Relaxed surfaces of CaCd2Sb2 (P-3m1)

Miller indices refer to the conventional cell with roughly a = 4.6 Å, c = 7.6 Å. A slab's termination, or an adsorbate's site, needn't be the most stable one. Unless it was free, the lattice is the bulk crystal's, which may come from another functional.

A (0001) slab with CO added as an adsorbate (CCa6Cd12OSb12), relaxed in r2SCAN with the first 15 atoms held:
32
Lattice="0 8.1098 0 -7.0233 4.0549 0 0 0 28.2818" pbc="T T F"
Cd -2.341 1.352 6.577
Cd -4.682 5.407 6.577
Cd 0 5.407 6.577
Sb -4.682 2.703 7.147
Sb 0 2.703 7.147
Sb -2.341 6.758 7.147
Ca 0 0 9.09
Ca -2.341 4.055 9.09
Ca -4.682 8.11 9.09
Sb -2.341 1.352 10.894
Sb -4.682 5.407 10.894
Sb 0 5.407 10.894
Cd -4.682 2.703 11.9
Cd 0 2.703 11.9
Cd -2.341 6.758 11.9
Cd -2.34 1.355 13.877
Cd -4.686 5.403 13.877
Cd -7.018 9.457 13.877
Sb 0.001 2.702 14.889
Sb -2.34 6.757 14.877
Sb -4.681 10.812 14.889
Ca -2.341 4.071 16.69
Ca -4.666 8.098 16.69
Ca -0.016 8.098 16.69
Sb -4.678 5.407 18.613
Sb -0.005 5.407 18.609
Sb -2.342 9.452 18.613
Cd -0.001 2.701 19.183
Cd -4.683 10.81 19.183
Cd -2.34 6.753 19.335
C -2.379 6.787 21.821
O -2.435 6.837 22.945

A (0001) slab with CO added as an adsorbate (CCa6Cd12OSb12), relaxed in r2SCAN with the first 15 atoms held:
32
Lattice="0 8.1098 0 -7.0233 4.0549 0 0 0 28.2818" pbc="T T F"
Cd -2.341 1.352 6.577
Cd -4.682 5.407 6.577
Cd 0 5.407 6.577
Sb -4.682 2.703 7.147
Sb 0 2.703 7.147
Sb -2.341 6.758 7.147
Ca 0 0 9.09
Ca -2.341 4.055 9.09
Ca -4.682 8.11 9.09
Sb -2.341 1.352 10.894
Sb -4.682 5.407 10.894
Sb 0 5.407 10.894
Cd -4.682 2.703 11.9
Cd 0 2.703 11.9
Cd -2.341 6.758 11.9
Cd -2.342 1.352 13.877
Cd -4.682 5.408 13.88
Cd -0.001 5.407 13.877
Sb -4.683 2.704 14.884
Sb 0 2.703 14.884
Sb -2.342 6.759 14.886
Ca -2.338 4.05 16.689
Ca -4.686 8.117 16.689
Ca -0.003 8.109 16.691
Sb -2.346 1.357 18.642
Sb -4.683 5.407 18.583
Sb -7.022 9.456 18.645
Cd -4.688 2.715 19.221
Cd -7.017 6.749 19.222
Cd -2.349 6.755 19.185
C -0.337 7.972 22.175
O -1.175 7.475 22.743
